Relaxed structures: Pnma TiSi(110) on I4/mcm Ba3SiO5(112)

2 cells of TiSi(110) on 1 of Ba3SiO5(112), with [1-10] along [11-1]; the film is strained by +2.8% and +2.2% in the plane and −0.9% along its normal. The learned potential PET-MAD placed the film on the substrate, for up to three pairs of terminations. DFT then relaxed up to 6 Å on each side of the interface, with the rest of the substrate held and the rest of the film rigid, and the same atoms of each slab alone.

The interface (30 Ba, 50 O, 42 Si and 32 Ti atoms), relaxed in r2SCAN+rVV10:
154
Lattice="7.6082 0 0 0 10.2555 0 0 0 46.08" pbc="T T F"
Ba 6.885 0.659 7.041
O 4.858 2.615 7.237
Ba 4.019 5.112 7.199
O 6.074 8.958 8.146
Ba 0.96 7.552 8.181
O 6.083 6.344 8.295
O 3.689 7.572 8.314
O 1.148 0.052 8.5
O 1.861 5.057 8.456
Si 5.267 7.684 8.747
Si 5.233 2.584 8.816
O 6.857 2.461 9.001
Ba 1.876 2.54 9.083
O 4.634 3.926 9.544
O 4.534 1.314 9.575
O 5.251 7.791 10.39
Ba 3.133 9.604 10.436
Ba 6.911 5.059 10.582
Ba 3.138 5.839 10.653
Ba 6.909 10.253 10.659
O 0.89 7.673 10.822
O 1.75 1.252 11.779
O 1.756 3.869 11.775
Ba 4.349 2.553 12.004
O 7.036 2.576 12.189
O 4.848 0 12.471
Si 1.044 2.564 12.471
O 4.848 5.128 12.471
Si 1.044 7.692 12.471
O 2.656 7.692 12.778
Ba 5.32 7.692 12.988
O 0.318 6.378 13.134
O 0.318 9.005 13.134
O 1.203 2.564 14.104
Ba 2.772 0 14.365
Ba 6.576 0.7 14.365
Ba 6.576 4.428 14.365
Ba 2.772 5.128 14.365
O 4.342 2.564 14.626
O 5.227 6.378 15.596
O 5.227 9.005 15.596
Ba 0.225 7.692 15.742
O 2.888 7.692 15.951
O 0.696 0 16.259
Si 4.5 2.564 16.259
O 0.696 5.128 16.259
Si 4.5 7.692 16.259
O 6.112 2.564 16.566
Ba 1.168 2.564 16.776
O 3.773 1.25 16.922
O 3.773 3.877 16.922
O 4.659 7.692 17.892
Ba 6.228 0 18.153
Ba 6.228 5.128 18.153
Ba 2.424 5.827 18.153
Ba 2.424 9.556 18.153
O 0.19 7.692 18.414
O 1.075 1.25 19.384
O 1.075 3.877 19.384
Ba 3.681 2.564 19.53
O 6.344 2.564 19.74
O 4.151 0.057 20.026
O 4.13 5.107 19.987
Si 0.338 7.712 20.049
Si 0.357 2.56 20.054
O 1.941 7.714 20.378
Ba 4.589 7.721 20.543
O 7.209 6.418 20.725
O 7.209 9.012 20.71
O 0.561 2.57 21.686
Ba 5.879 4.43 21.702
Ba 5.876 0.634 22.033
Ba 1.988 10.241 21.959
Ba 1.934 5.216 22.129
O 4.417 2.581 22.843
O 4.266 6.436 23.044
O 4.388 9.002 23.029
Ba 7.023 7.716 23.391
O 7.262 5.092 23.718
O 2.061 7.843 23.692
Si 3.675 7.772 23.798
O 7.596 10.192 23.802
Si 3.521 2.499 24.204
O 2.557 1.218 24.286
O 2.657 3.87 24.286
Ba 0.329 2.683 24.514
Ba 5.106 5.092 25.036
O 4.144 7.689 25.417
O 4.575 2.545 25.517
Ba 1.466 9.547 25.663
Ti 4.503 7.705 27.325
Ti 4.622 2.488 27.398
Si 3.803 0.003 27.742
Si 3.641 5.082 27.791
Si 7.081 2.359 27.942
Si 6.995 7.481 27.868
Ti 6.216 5.051 28.567
Ti 6.253 10.199 28.566
Ti 1.618 1.192 29.02
Ti 1.586 6.333 28.966
Si 0.868 3.849 29.148
Si 0.838 8.963 29.14
Si 4.112 1.324 29.645
Si 4.104 6.465 29.606
Ti 3.321 3.792 30.015
Ti 3.307 8.931 29.976
Ti 6.272 2.511 30.482
Ti 6.27 7.633 30.451
Si 5.473 4.978 30.929
Si 5.482 10.096 30.931
Si 1.144 7.574 31.145
Si 1.15 2.455 31.162
Ti 0.393 5.086 31.552
Ti 0.401 10.214 31.553
Ti 3.303 6.363 32.045
Ti 3.306 1.228 32.063
Si 2.549 3.894 32.447
Si 2.551 9.014 32.434
Si 5.833 1.33 32.749
Si 5.834 6.463 32.743
Ti 5.061 3.808 33.138
Ti 5.061 8.936 33.138
Ti 0.392 2.501 33.622
Ti 0.392 7.629 33.622
Si 7.24 4.976 34.022
Si 7.24 10.104 34.022
Si 2.89 2.416 34.301
Si 2.89 7.544 34.301
Ti 2.141 5.08 34.672
Ti 2.141 10.208 34.672
Ti 5.036 1.233 35.197
Ti 5.036 6.361 35.197
Si 4.283 3.864 35.589
Si 4.283 8.992 35.589
Si 7.539 1.352 35.822
Si 7.539 6.48 35.822
Ti 6.769 3.8 36.26
Ti 6.769 8.927 36.26
Ti 2.085 2.511 36.733
Ti 2.085 7.639 36.733
Si 1.337 5.007 37.077
Si 1.337 10.135 37.077
Si 4.543 2.45 37.606
Si 4.543 7.577 37.606
Ti 3.82 5.072 37.765
Ti 3.82 10.2 37.765
Ti 6.777 1.21 38.187
Ti 6.777 6.338 38.187
Si 5.995 3.885 38.81
Si 5.995 9.013 38.81
Si 1.674 1.109 39.069
Ti 0.871 3.678 39.088
Si 1.674 6.237 39.069
Ti 0.871 8.806 39.088

The strained slab of Pnma TiSi(110) alone (32 Si and 32 Ti atoms), relaxed in r2SCAN+rVV10:
64
Lattice="7.6082 0 0 0 10.2555 0 0 0 25.6" pbc="T T F"
Si 3.689 0.068 7.087
Ti 4.507 2.619 7.069
Si 3.689 5.196 7.087
Ti 4.507 7.747 7.069
Si 6.971 2.399 7.355
Si 6.971 7.527 7.355
Ti 6.176 5.09 7.963
Ti 6.176 10.219 7.963
Ti 1.549 1.213 8.383
Ti 1.549 6.341 8.383
Si 0.81 3.846 8.553
Si 0.81 8.973 8.553
Si 4.028 1.287 9.085
Si 4.028 6.414 9.085
Ti 3.285 3.78 9.392
Ti 3.285 8.908 9.392
Ti 6.195 2.506 9.911
Ti 6.195 7.634 9.911
Si 5.437 4.972 10.349
Si 5.437 10.1 10.349
Si 1.091 2.447 10.568
Si 1.091 7.575 10.568
Ti 0.346 5.086 10.969
Ti 0.346 10.214 10.969
Ti 3.246 1.228 11.483
Ti 3.246 6.355 11.483
Si 2.499 3.884 11.849
Si 2.499 9.012 11.849
Si 5.774 1.325 12.175
Si 5.774 6.453 12.175
Ti 5.005 3.801 12.556
Ti 5.005 8.929 12.556
Ti 0.337 2.494 13.04
Ti 0.337 7.621 13.04
Si 7.184 4.969 13.44
Si 7.184 10.097 13.44
Si 2.835 2.409 13.719
Si 2.835 7.537 13.719
Ti 2.085 5.073 14.09
Ti 2.085 10.201 14.09
Ti 4.981 1.226 14.615
Ti 4.981 6.353 14.615
Si 4.227 3.857 15.007
Si 4.227 8.985 15.007
Si 7.484 1.345 15.24
Si 7.484 6.473 15.24
Ti 6.713 3.792 15.678
Ti 6.713 8.92 15.678
Ti 2.03 2.504 16.151
Ti 2.03 7.632 16.151
Si 1.282 5 16.495
Si 1.282 10.128 16.495
Si 4.488 2.442 17.024
Si 4.488 7.57 17.024
Ti 3.765 5.065 17.183
Ti 3.765 10.192 17.183
Ti 6.722 1.203 17.605
Ti 6.722 6.331 17.605
Si 5.939 3.878 18.228
Si 5.939 9.006 18.228
Si 1.618 1.102 18.487
Ti 0.816 3.671 18.506
Si 1.618 6.229 18.487
Ti 0.816 8.799 18.506

The interface (30 Ba, 50 O, 42 Si and 32 Ti atoms), relaxed in r2SCAN+rVV10:
154
Lattice="7.6082 0 0 0 10.2555 0 0 0 46.08" pbc="T T F"
Ba 6.885 0.659 6.886
Ba 4.019 5.112 7.043
O 4.858 2.615 7.082
Ba 0.96 7.552 8.025
O 6.074 8.958 7.991
O 6.083 6.344 8.139
O 3.689 7.572 8.159
O 1.148 0.052 8.345
O 1.861 5.057 8.301
Si 5.267 7.684 8.592
Si 5.233 2.584 8.661
O 6.857 2.461 8.845
Ba 1.876 2.54 8.928
O 4.534 1.314 9.42
O 4.634 3.926 9.389
O 5.251 7.791 10.235
Ba 3.133 9.604 10.281
Ba 6.911 5.059 10.427
Ba 3.138 5.839 10.498
Ba 6.909 10.253 10.504
O 0.89 7.673 10.667
O 1.75 1.252 11.624
O 1.756 3.869 11.62
Ba 4.349 2.553 11.848
O 7.036 2.576 12.034
O 4.848 0 12.315
Si 1.044 2.564 12.315
O 4.848 5.128 12.315
Si 1.044 7.692 12.315
O 2.656 7.692 12.623
Ba 5.32 7.692 12.832
O 0.318 6.378 12.978
O 0.318 9.005 12.978
O 1.203 2.564 13.949
Ba 2.772 0 14.209
Ba 6.576 0.7 14.209
Ba 6.576 4.428 14.209
Ba 2.772 5.128 14.209
O 4.342 2.564 14.47
O 5.227 6.378 15.441
O 5.227 9.005 15.441
Ba 0.225 7.692 15.587
O 2.888 7.692 15.796
O 0.696 0 16.104
Si 4.5 2.564 16.104
O 0.696 5.128 16.104
Si 4.5 7.692 16.104
O 6.112 2.564 16.411
Ba 1.168 2.564 16.62
O 3.773 1.25 16.767
O 3.773 3.877 16.767
O 4.659 7.692 17.737
Ba 6.228 0 17.998
Ba 6.228 5.128 17.998
Ba 2.424 5.827 17.998
Ba 2.424 9.556 17.998
O 0.19 7.692 18.258
O 1.075 1.25 19.229
O 1.075 3.877 19.229
Ba 3.681 2.564 19.375
O 6.344 2.564 19.584
Si 0.346 2.562 19.891
O 4.117 5.149 19.908
Si 0.34 7.702 19.901
O 4.191 10.208 19.883
O 1.948 7.695 20.227
Ba 4.639 7.727 20.422
O 7.221 6.389 20.565
O 7.227 9.002 20.591
O 0.496 2.585 21.529
Ba 5.866 4.408 21.646
Ba 2.057 0.04 21.724
O 3.699 2.323 21.843
Ba 2.019 5.236 21.769
Ba 5.895 0.641 21.966
O 4.405 6.43 22.961
O 4.535 8.998 23.225
Ba 7.154 7.741 23.334
Si 3.714 2.514 23.461
O 2.17 7.795 23.575
O 7.252 5.204 23.747
O 0.263 0.017 23.775
O 5.306 2.628 23.833
O 2.937 3.9 23.838
Si 3.768 7.689 23.76
O 2.903 1.313 24.156
Ba 0.508 2.745 24.182
Ba 4.979 4.924 24.945
Ba 2.045 9.706 25.409
O 4.022 7.482 25.487
Si 6.747 8.621 26.991
Si 6.718 3.431 27.176
Ti 4.385 7.39 27.36
Ti 7.174 0.922 27.616
Ti 7.294 6.056 27.552
Si 5.024 9.903 28.02
Ti 4.488 2.157 28.053
Si 5.092 4.851 28.188
Si 1.887 2.201 28.368
Si 1.925 7.329 28.377
Ti 2.656 4.71 29.019
Ti 2.681 9.872 29.041
Ti 7.415 3.507 29.544
Ti 7.399 8.603 29.46
Si 0.569 0.816 29.87
Si 0.583 5.971 29.857
Si 4.838 8.487 30.035
Si 4.87 3.406 30.159
Ti 5.625 0.88 30.475
Ti 5.652 6.038 30.519
Ti 2.705 2.174 30.965
Ti 2.695 7.31 30.954
Si 3.462 4.848 31.418
Si 3.492 9.94 31.417
Si 0.193 2.258 31.715
Si 0.194 7.404 31.7
Ti 0.942 4.733 32.095
Ti 0.958 9.863 32.099
Ti 5.635 3.445 32.573
Ti 5.635 8.572 32.573
Si 6.385 0.791 32.97
Si 6.385 5.919 32.97
Si 3.105 3.347 33.259
Si 3.105 8.475 33.259
Ti 3.865 0.872 33.657
Ti 3.865 6 33.657
Ti 0.957 2.162 34.123
Ti 0.957 7.29 34.123
Si 1.723 4.832 34.528
Si 1.723 9.96 34.528
Si 6.065 2.285 34.798
Si 6.065 7.412 34.798
Ti 6.841 4.739 35.245
Ti 6.841 9.867 35.245
Ti 3.903 3.451 35.696
Ti 3.903 8.579 35.696
Si 4.666 0.827 36.051
Si 4.666 5.955 36.051
Si 1.38 3.347 36.374
Si 1.38 8.475 36.374
Ti 2.164 0.876 36.773
Ti 2.164 6.004 36.773
Ti 6.876 2.122 37.175
Ti 6.876 7.25 37.175
Si 0.026 4.718 37.829
Si 0.026 9.846 37.829
Si 4.471 2.18 38.097
Si 4.471 7.308 38.097
Ti 5.059 4.699 38.152
Ti 5.059 9.827 38.152
Ti 2.338 3.461 38.664
Ti 2.338 8.588 38.664
Si 2.924 0.86 39.261
Si 2.924 5.988 39.261

The strained slab of Pnma TiSi(110) alone (32 Si and 32 Ti atoms), relaxed in r2SCAN+rVV10:
64
Lattice="7.6082 0 0 0 10.2555 0 0 0 25.6" pbc="T T F"
Si 6.644 3.411 6.632
Si 6.644 8.539 6.632
Ti 7.259 0.909 7.223
Ti 7.259 6.037 7.223
Ti 4.526 2.137 7.732
Ti 4.526 7.264 7.733
Si 5.104 4.76 7.775
Si 5.104 9.888 7.775
Si 1.956 2.179 8.072
Si 1.956 7.307 8.072
Ti 2.717 4.712 8.707
Ti 2.717 9.839 8.707
Ti 7.42 3.455 9.106
Ti 7.42 8.583 9.106
Si 0.596 0.793 9.52
Si 0.596 5.921 9.52
Si 4.908 3.407 9.835
Si 4.908 8.535 9.835
Ti 5.665 0.906 10.186
Ti 5.665 6.034 10.186
Ti 2.729 2.176 10.657
Ti 2.729 7.303 10.657
Si 3.504 4.837 11.11
Si 3.504 9.965 11.11
Si 0.218 2.264 11.363
Si 0.218 7.391 11.363
Ti 0.982 4.731 11.771
Ti 0.982 9.859 11.771
Ti 5.672 3.446 12.259
Ti 5.672 8.574 12.259
Si 6.422 0.792 12.656
Si 6.422 5.92 12.656
Si 3.141 3.349 12.945
Si 3.141 8.476 12.945
Ti 3.902 0.873 13.343
Ti 3.902 6.001 13.343
Ti 0.994 2.163 13.809
Ti 0.994 7.291 13.809
Si 1.759 4.834 14.213
Si 1.759 9.961 14.213
Si 6.101 2.286 14.484
Si 6.101 7.414 14.484
Ti 6.878 4.741 14.931
Ti 6.878 9.868 14.931
Ti 3.94 3.452 15.382
Ti 3.94 8.58 15.382
Si 4.702 0.828 15.737
Si 4.702 5.956 15.737
Si 1.417 3.349 16.06
Si 1.417 8.476 16.06
Ti 2.201 0.878 16.458
Ti 2.201 6.005 16.458
Ti 6.912 2.123 16.86
Ti 6.912 7.251 16.86
Si 0.062 4.719 17.515
Si 0.062 9.847 17.515
Si 4.508 2.182 17.783
Ti 5.096 4.701 17.838
Si 4.508 7.309 17.783
Ti 5.096 9.829 17.838
Ti 2.374 3.462 18.35
Ti 2.374 8.59 18.35
Si 2.961 0.861 18.947
Si 2.961 5.989 18.947
